Relaxed structures: Fd-3m ZrMo2(110) on C2/m NbSb2(20-1)

2 cells of ZrMo2(110) on 3 of NbSb2(20-1), with [1-12] along [132]; the film is strained by +2.3% and −3.7% in the plane and +0.8% along its normal. The learned potential PET-MAD placed the film on the substrate, for up to three pairs of terminations. DFT then relaxed up to 6 Å on each side of the interface, with the rest of the substrate held and the rest of the film rigid, and the same atoms of each slab alone.

The interface (40 Mo, 18 Nb, 36 Sb and 20 Zr atoms), relaxed in r2SCAN+rVV10:
114
Lattice="-5.4868 -7.3045 0 5.4868 -7.3045 0 0 0 40.32" pbc="T T F"
Sb -3.663 -8.088 6.717
Sb -0.005 -8.088 6.717
Sb 3.653 -8.088 6.717
Sb -0.005 -12.195 6.967
Sb -1.833 -4.891 6.967
Sb 1.825 -4.891 6.967
Nb -1.836 -10.085 7.788
Nb 1.821 -10.085 7.788
Nb -0.007 -2.781 7.788
Nb -0.005 -14.484 8.885
Nb -1.834 -7.18 8.885
Nb 1.824 -7.18 8.885
Sb -3.664 -5.094 9.432
Sb -0.006 -5.094 9.432
Sb 3.652 -5.094 9.432
Sb -3.662 -9.25 9.817
Sb -0.004 -9.25 9.817
Sb 3.654 -9.25 9.817
Sb -1.829 -7.352 11.793
Sb 1.829 -7.352 11.793
Sb 0 -0.048 11.793
Sb -1.829 -11.511 12.113
Sb 1.829 -11.511 12.113
Sb 0 -4.207 12.113
Nb -3.658 -9.428 12.748
Nb 0 -9.428 12.748
Nb 3.658 -9.428 12.748
Nb -3.658 -6.495 13.901
Nb 0 -6.495 13.901
Nb 3.658 -6.495 13.901
Sb 0 -11.717 14.536
Sb -1.829 -4.412 14.536
Sb 1.829 -4.412 14.536
Sb -1.829 -8.571 14.856
Sb 1.829 -8.571 14.856
Sb 0 -1.267 14.856
Sb -3.626 -6.708 16.814
Sb -0.033 -6.708 16.814
Sb 3.658 -6.764 16.883
Sb 0.062 -10.887 17.199
Sb 1.765 -3.583 17.199
Sb -1.83 -3.469 17.267
Nb -1.829 -8.834 17.732
Nb 1.792 -8.754 17.915
Nb 0.036 -1.449 17.915
Nb 0.113 -13.205 18.94
Nb 1.714 -5.901 18.94
Nb -1.83 -5.604 19.048
Sb -1.83 -11.321 19.561
Sb -3.396 -7.854 19.744
Sb -0.263 -7.854 19.743
Sb 1.528 -10.996 20.067
Sb 0.299 -3.691 20.066
Sb 3.657 -7.717 20.179
Mo -3.192 -5.775 21.729
Mo -0.466 -5.774 21.729
Mo -0.507 -12.732 21.764
Mo 2.331 -5.431 21.763
Zr -1.83 -3.001 21.938
Zr -1.831 -9.869 21.964
Zr 1.15 -8.357 22.015
Zr 0.675 -1.051 22.014
Mo 0.925 -11.081 23.082
Mo 3.656 -7.323 23.126
Mo 0.901 -3.775 23.082
Mo -1.83 -7.352 23.219
Zr -1.831 -11.907 24.465
Mo -3.235 -9.196 24.522
Mo -0.427 -9.197 24.522
Mo 2.309 -9.245 24.527
Zr -4.615 -6.443 24.503
Zr 0.953 -6.444 24.503
Zr -1.831 -4.716 24.5
Mo -0.484 -1.94 24.527
Mo 0.908 -11.036 25.856
Mo -1.831 -7.395 25.898
Mo 3.656 -7.364 25.871
Mo 0.917 -3.732 25.856
Mo -0.46 -12.854 27.211
Zr -1.831 -10.114 27.211
Zr -4.574 -8.291 27.211
Zr 0.912 -8.291 27.211
Mo -3.202 -5.551 27.21
Mo 2.285 -5.551 27.21
Mo -0.46 -5.55 27.211
Zr -1.831 -2.809 27.211
Mo 0.914 -11.03 28.562
Mo -1.831 -7.375 28.563
Mo 3.656 -7.375 28.563
Mo 0.914 -3.725 28.562
Zr -1.83 -11.937 29.913
Mo -3.2 -9.202 29.89
Mo -0.457 -9.202 29.888
Mo 2.286 -9.202 29.89
Zr -4.575 -6.465 29.915
Zr 0.912 -6.465 29.915
Zr -1.83 -4.632 29.913
Mo -0.457 -1.897 29.888
Mo 0.916 -11.01 31.231
Mo -1.828 -7.393 31.233
Mo 3.659 -7.393 31.233
Mo 0.916 -3.706 31.231
Zr -1.827 -10.111 32.528
Zr -4.569 -8.292 32.531
Zr 0.917 -8.292 32.531
Zr -1.827 -2.807 32.528
Mo -0.453 -12.858 32.602
Mo -3.198 -5.551 32.599
Mo -0.453 -5.553 32.602
Mo 2.289 -5.551 32.599
Mo 0.923 -11.062 33.711
Mo -1.821 -7.345 33.717
Mo 3.665 -7.345 33.717
Mo 0.923 -3.757 33.711

The strained slab of Fd-3m ZrMo2(110) alone (40 Mo and 20 Zr atoms), relaxed in r2SCAN+rVV10:
60
Lattice="-5.4868 -7.3045 0 5.4868 -7.3045 0 0 0 25.6" pbc="T T F"
Mo -0.462 -12.879 6.884
Zr -1.834 -10.165 6.885
Zr -4.578 -8.291 6.885
Zr 0.909 -8.291 6.885
Mo -3.205 -5.577 6.873
Mo -0.462 -5.575 6.884
Mo 2.282 -5.577 6.873
Zr -1.834 -2.861 6.885
Mo 0.911 -11.081 8.078
Mo -1.838 -7.376 8.078
Mo 3.649 -7.376 8.078
Mo 0.911 -3.776 8.078
Mo -3.207 -9.229 9.433
Mo -0.464 -9.228 9.432
Mo 2.28 -9.229 9.433
Mo -0.464 -1.924 9.432
Zr -1.836 -11.985 9.457
Zr -4.579 -6.472 9.457
Zr 0.908 -6.472 9.457
Zr -1.836 -4.68 9.457
Mo 0.908 -11.043 10.839
Mo -1.836 -7.414 10.84
Mo 3.651 -7.414 10.84
Mo 0.908 -3.738 10.839
Mo -0.465 -12.88 12.165
Zr -1.836 -10.139 12.165
Zr -4.58 -8.317 12.164
Zr 0.907 -8.317 12.164
Mo -3.207 -5.577 12.164
Mo -0.465 -5.576 12.165
Mo 2.28 -5.577 12.164
Zr -1.836 -2.835 12.165
Mo 0.908 -11.056 13.515
Mo -1.836 -7.401 13.517
Mo 3.651 -7.401 13.517
Mo 0.908 -3.751 13.515
Mo -3.206 -9.227 14.843
Mo -0.462 -9.228 14.842
Mo 2.281 -9.227 14.843
Mo -0.462 -1.923 14.842
Zr -1.835 -11.963 14.867
Zr -4.58 -6.49 14.869
Zr 0.907 -6.49 14.869
Zr -1.835 -4.658 14.867
Mo 0.911 -11.036 16.185
Mo -1.833 -7.419 16.186
Mo 3.654 -7.419 16.186
Mo 0.911 -3.732 16.185
Zr -1.832 -10.137 17.481
Zr -4.575 -8.318 17.484
Zr 0.912 -8.318 17.484
Zr -1.832 -2.832 17.481
Mo -0.458 -12.883 17.555
Mo -3.203 -5.577 17.552
Mo -0.458 -5.579 17.555
Mo 2.284 -5.577 17.552
Mo 0.918 -11.088 18.665
Mo -1.827 -7.371 18.671
Mo 3.66 -7.371 18.671
Mo 0.918 -3.783 18.665

The interface (40 Mo, 18 Nb, 36 Sb and 20 Zr atoms), relaxed in r2SCAN+rVV10:
114
Lattice="-5.4868 -7.3045 0 5.4868 -7.3045 0 0 0 40.32" pbc="T T F"
Sb -3.663 -8.088 6.929
Sb -0.005 -8.088 6.929
Sb 3.653 -8.088 6.929
Sb -0.005 -12.195 7.179
Sb -1.833 -4.891 7.179
Sb 1.825 -4.891 7.179
Nb -1.836 -10.085 8
Nb 1.821 -10.085 8
Nb -0.007 -2.781 8
Nb -0.005 -14.484 9.097
Nb -1.834 -7.18 9.097
Nb 1.824 -7.18 9.097
Sb -3.664 -5.094 9.644
Sb -0.006 -5.094 9.644
Sb 3.652 -5.094 9.644
Sb -3.662 -9.25 10.029
Sb -0.004 -9.25 10.029
Sb 3.654 -9.25 10.029
Sb -1.829 -7.352 12.005
Sb 1.829 -7.352 12.005
Sb 0 -0.048 12.005
Sb -1.829 -11.511 12.325
Sb 1.829 -11.511 12.325
Sb 0 -4.207 12.325
Nb -3.658 -9.428 12.96
Nb 0 -9.428 12.96
Nb 3.658 -9.428 12.96
Nb -3.658 -6.495 14.113
Nb 0 -6.495 14.113
Nb 3.658 -6.495 14.113
Sb 0 -11.717 14.748
Sb -1.829 -4.412 14.748
Sb 1.829 -4.412 14.748
Sb -1.829 -8.571 15.068
Sb 1.829 -8.571 15.068
Sb 0 -1.267 15.068
Sb -0.04 -6.713 16.996
Sb 3.682 -6.745 17.005
Sb -3.655 -6.759 17.067
Sb 1.814 -3.449 17.389
Sb 0.057 -10.91 17.486
Sb -1.883 -3.55 17.5
Nb -1.751 -8.781 18.033
Nb 1.794 -8.747 18.061
Nb -0.038 -1.456 18.108
Nb 1.83 -5.759 18.902
Nb 0.121 -13.214 19.247
Nb -1.988 -5.805 19.255
Sb -1.803 -11.285 19.995
Sb -3.467 -8.225 20.103
Sb 3.499 -7.653 20.113
Sb 0.097 -7.516 20.094
Sb -0.063 -3.975 20.181
Sb 1.767 -10.732 20.272
Mo -3.692 -5.91 21.463
Mo -0.211 -1.669 21.571
Mo -0.833 -9.434 21.655
Mo 1.954 -5.623 21.662
Mo -2.07 -3.835 22.676
Zr 2.043 -8.421 22.786
Zr -0.769 -6.523 22.819
Zr 4.749 -6.467 22.846
Mo -2.126 -11.139 22.944
Mo 0.698 -11.149 22.861
Mo 0.595 -3.797 22.935
Zr -3.425 -8.415 23.034
Mo -0.723 -9.286 24.241
Mo 2.024 -5.665 24.239
Mo -3.461 -5.635 24.182
Mo -0.729 -1.962 24.164
Zr 2.029 -10.194 25.522
Mo 0.645 -7.467 25.54
Mo 3.397 -7.473 25.527
Zr -0.737 -4.721 25.544
Zr -0.711 -12.031 25.57
Mo -4.843 -7.454 25.573
Mo -2.101 -7.442 25.558
Zr 2.002 -2.9 25.61
Mo -0.727 -9.284 26.914
Mo -3.47 -5.633 26.912
Mo 2.017 -5.633 26.912
Mo -0.728 -1.979 26.914
Mo -2.1 -11.11 28.264
Mo 0.645 -11.111 28.263
Zr -3.471 -8.37 28.264
Zr 2.016 -8.37 28.264
Zr -0.727 -6.547 28.264
Zr 4.759 -6.547 28.264
Mo -2.1 -3.806 28.264
Mo 0.645 -3.807 28.263
Mo -0.726 -9.27 29.596
Mo -3.471 -5.647 29.595
Mo 2.016 -5.647 29.595
Mo -0.726 -1.966 29.596
Zr -0.726 -11.991 30.926
Zr 2.016 -10.226 30.925
Zr -0.726 -4.687 30.926
Zr 2.017 -2.922 30.925
Mo -4.841 -7.46 30.98
Mo -2.096 -7.457 30.98
Mo 0.646 -7.46 30.98
Mo 3.39 -7.457 30.98
Mo -0.723 -9.307 32.362
Mo -3.463 -5.608 32.362
Mo 2.024 -5.608 32.362
Mo -0.723 -2.003 32.362
Mo -2.092 -11.103 33.496
Mo 0.66 -11.112 33.499
Zr -3.47 -8.434 33.49
Zr 2.016 -8.434 33.49
Zr -0.725 -6.478 33.488
Zr 4.762 -6.478 33.488
Mo -2.092 -3.799 33.496
Mo 0.66 -3.807 33.499

The strained slab of Fd-3m ZrMo2(110) alone (40 Mo and 20 Zr atoms), relaxed in r2SCAN+rVV10:
60
Lattice="-5.4868 -7.3045 0 5.4868 -7.3045 0 0 0 25.6" pbc="T T F"
Mo -0.754 -9.208 6.919
Mo -3.497 -5.594 6.918
Mo 1.99 -5.594 6.918
Mo -0.754 -1.903 6.919
Mo -2.126 -11.054 8.014
Mo 0.617 -11.053 8.014
Mo -2.126 -3.749 8.014
Mo 0.617 -3.749 8.014
Zr -3.498 -8.332 8.075
Zr 1.989 -8.332 8.075
Zr -0.755 -6.47 8.075
Zr 4.732 -6.47 8.075
Mo -0.755 -9.213 9.393
Mo -3.498 -5.589 9.393
Mo 1.989 -5.589 9.393
Mo -0.755 -1.909 9.393
Zr -0.755 -11.967 10.723
Zr 1.988 -10.14 10.723
Zr -0.755 -4.663 10.723
Zr 1.988 -2.835 10.723
Mo -4.87 -7.401 10.751
Mo -2.127 -7.401 10.75
Mo 0.617 -7.401 10.751
Mo 3.36 -7.401 10.75
Mo -0.756 -9.226 12.083
Mo -3.498 -5.576 12.082
Mo 1.989 -5.576 12.082
Mo -0.756 -1.922 12.083
Mo -2.128 -11.053 13.434
Mo 0.617 -11.054 13.432
Zr -3.499 -8.312 13.434
Zr 1.988 -8.312 13.434
Zr -0.756 -6.49 13.433
Zr 4.731 -6.49 13.433
Mo -2.128 -3.749 13.434
Mo 0.617 -3.75 13.432
Mo -0.755 -9.213 14.765
Mo -3.499 -5.59 14.764
Mo 1.988 -5.59 14.764
Mo -0.755 -1.909 14.765
Zr -0.755 -11.934 16.095
Zr 1.988 -10.169 16.094
Mo -4.869 -7.403 16.149
Mo -2.125 -7.4 16.149
Mo 0.618 -7.403 16.149
Mo 3.362 -7.4 16.149
Zr -0.755 -4.63 16.095
Zr 1.988 -2.865 16.094
Mo -0.751 -9.25 17.532
Mo -3.491 -5.551 17.531
Mo 1.996 -5.551 17.531
Mo -0.751 -1.945 17.532
Mo 0.631 -11.055 18.669
Mo -2.12 -11.046 18.666
Zr -3.499 -8.377 18.659
Zr 1.988 -8.377 18.659
Zr -0.753 -6.421 18.657
Zr 4.733 -6.421 18.657
Mo 0.631 -3.75 18.669
Mo -2.12 -3.742 18.666

The interface (40 Mo, 18 Nb, 36 Sb and 20 Zr atoms), relaxed in r2SCAN+rVV10:
114
Lattice="-5.4868 -7.3045 0 5.4868 -7.3045 0 0 0 40.96" pbc="T T F"
Sb -3.663 -8.088 6.787
Sb -0.005 -8.088 6.787
Sb 3.653 -8.088 6.787
Sb -0.005 -12.195 7.037
Sb -1.833 -4.891 7.037
Sb 1.825 -4.891 7.037
Nb -1.836 -10.085 7.857
Nb 1.821 -10.085 7.857
Nb -0.007 -2.781 7.857
Nb -0.005 -14.484 8.954
Nb -1.834 -7.18 8.954
Nb 1.824 -7.18 8.954
Sb -3.664 -5.094 9.502
Sb -0.006 -5.094 9.502
Sb 3.652 -5.094 9.502
Sb -3.662 -9.25 9.887
Sb -0.004 -9.25 9.887
Sb 3.654 -9.25 9.887
Sb -1.829 -7.352 11.862
Sb 1.829 -7.352 11.862
Sb 0 -0.048 11.862
Sb -1.829 -11.511 12.183
Sb 1.829 -11.511 12.183
Sb 0 -4.207 12.183
Nb -3.658 -9.428 12.817
Nb 0 -9.428 12.817
Nb 3.658 -9.428 12.817
Nb -3.658 -6.495 13.971
Nb 0 -6.495 13.971
Nb 3.658 -6.495 13.971
Sb 0 -11.717 14.605
Sb -1.829 -4.412 14.605
Sb 1.829 -4.412 14.605
Sb -1.829 -8.571 14.926
Sb 1.829 -8.571 14.926
Sb 0 -1.267 14.926
Sb -3.658 -6.747 16.85
Sb 0.011 -6.695 16.945
Sb 3.641 -6.705 16.931
Sb 0.001 -10.805 17.294
Sb 1.835 -3.597 17.297
Sb -1.841 -3.509 17.308
Nb -1.857 -8.756 17.902
Nb 1.825 -8.733 17.918
Nb 0.03 -1.46 17.893
Nb 0.034 -13.122 18.902
Nb -1.88 -5.814 18.943
Nb 1.836 -5.846 19.204
Sb 1.8 -11.022 19.898
Sb -1.968 -10.898 19.89
Sb 0.159 -3.574 19.876
Sb -0.076 -7.947 19.999
Sb 3.74 -7.94 19.989
Sb -3.67 -7.72 19.994
Mo -0.778 -12.794 21.37
Mo -0.901 -5.499 21.361
Zr -0.741 -10.022 22.549
Mo -4.9 -7.418 22.522
Mo -2.275 -7.418 22.487
Zr 1.895 -4.549 22.476
Zr 1.907 -12.037 22.622
Mo 0.598 -7.338 22.561
Mo 3.194 -7.337 22.572
Zr -0.946 -2.713 22.57
Mo -0.856 -12.789 23.886
Mo -3.588 -9.158 23.859
Mo 1.897 -9.098 23.866
Mo -0.838 -5.49 23.888
Mo 0.542 -10.963 25.217
Mo -2.211 -10.942 25.197
Zr -0.832 -8.233 25.218
Zr 4.626 -8.23 25.228
Zr -3.585 -6.443 25.217
Zr 1.894 -6.371 25.233
Mo -2.236 -3.658 25.223
Mo 0.518 -3.636 25.201
Mo -0.849 -12.793 26.573
Mo -3.588 -9.154 26.587
Mo 1.896 -9.137 26.597
Mo -0.842 -5.489 26.574
Zr 1.897 -11.88 27.931
Zr -0.847 -10.057 27.931
Mo -4.962 -7.316 27.931
Mo -2.217 -7.315 27.93
Mo 0.525 -7.316 27.931
Mo 3.269 -7.315 27.93
Zr 1.897 -4.575 27.931
Zr -0.847 -2.752 27.931
Mo -0.847 -12.78 29.272
Mo -3.588 -9.153 29.262
Mo 1.898 -9.153 29.262
Mo -0.847 -5.476 29.272
Mo -2.234 -10.957 30.614
Mo 0.546 -10.956 30.612
Zr -0.846 -8.238 30.646
Zr 4.64 -8.238 30.646
Zr -3.589 -6.444 30.61
Zr 1.898 -6.444 30.61
Mo -2.234 -3.652 30.614
Mo 0.546 -3.651 30.612
Mo -0.84 -12.841 31.899
Mo -0.84 -5.536 31.899
Mo -3.588 -9.185 32.081
Mo 1.899 -9.185 32.081
Zr 1.9 -12.036 33.247
Zr -0.845 -10.156 33.215
Zr 1.9 -4.732 33.247
Zr -0.845 -2.851 33.215
Mo -4.902 -7.448 33.279
Mo -2.275 -7.447 33.276
Mo 0.584 -7.448 33.279
Mo 3.212 -7.447 33.276
Mo -0.851 -12.988 34.307
Mo -0.851 -5.683 34.307

The strained slab of Fd-3m ZrMo2(110) alone (40 Mo and 20 Zr atoms), relaxed in r2SCAN+rVV10:
60
Lattice="-5.4868 -7.3045 0 5.4868 -7.3045 0 0 0 25.92" pbc="T T F"
Mo -0.852 -12.892 6.471
Mo -0.852 -5.588 6.471
Zr 1.891 -11.945 7.625
Zr -0.851 -10.076 7.599
Mo -4.931 -7.349 7.568
Mo -2.259 -7.349 7.569
Mo 0.556 -7.35 7.568
Mo 3.227 -7.349 7.569
Zr 1.891 -4.641 7.625
Zr -0.852 -2.771 7.599
Mo -3.595 -9.092 8.814
Mo 1.892 -9.092 8.814
Mo -0.852 -12.768 8.97
Mo -0.851 -5.464 8.97
Zr -0.852 -8.22 10.221
Zr 4.635 -8.22 10.221
Zr -3.595 -6.404 10.248
Zr 1.892 -6.404 10.248
Mo -2.232 -10.932 10.251
Mo 0.528 -10.932 10.251
Mo -2.232 -3.628 10.251
Mo 0.528 -3.628 10.251
Mo -0.852 -12.793 11.627
Mo -3.595 -9.135 11.607
Mo 1.891 -9.135 11.607
Mo -0.852 -5.489 11.627
Zr 1.891 -11.864 12.959
Zr -0.852 -10.041 12.96
Mo -4.968 -7.301 12.96
Mo -2.223 -7.299 12.958
Mo 0.519 -7.301 12.96
Mo 3.264 -7.299 12.958
Zr 1.891 -4.559 12.959
Zr -0.852 -2.737 12.96
Mo -0.853 -12.765 14.3
Mo -3.594 -9.137 14.291
Mo 1.893 -9.137 14.291
Mo -0.853 -5.46 14.3
Mo -2.24 -10.941 15.642
Mo 0.541 -10.94 15.64
Zr -3.595 -6.429 15.638
Zr 1.892 -6.429 15.638
Mo -2.24 -3.636 15.642
Mo 0.54 -3.636 15.64
Zr -0.852 -8.223 15.674
Zr 4.635 -8.223 15.674
Mo -0.846 -12.825 16.927
Mo -0.846 -5.52 16.927
Mo -3.593 -9.169 17.109
Mo 1.893 -9.169 17.109
Zr -0.851 -10.14 18.244
Zr -0.851 -2.836 18.244
Zr 1.895 -12.021 18.275
Mo -4.908 -7.433 18.307
Mo -2.281 -7.431 18.305
Mo 0.579 -7.433 18.307
Mo 3.206 -7.431 18.305
Zr 1.895 -4.716 18.275
Mo -0.857 -12.972 19.335
Mo -0.857 -5.668 19.335
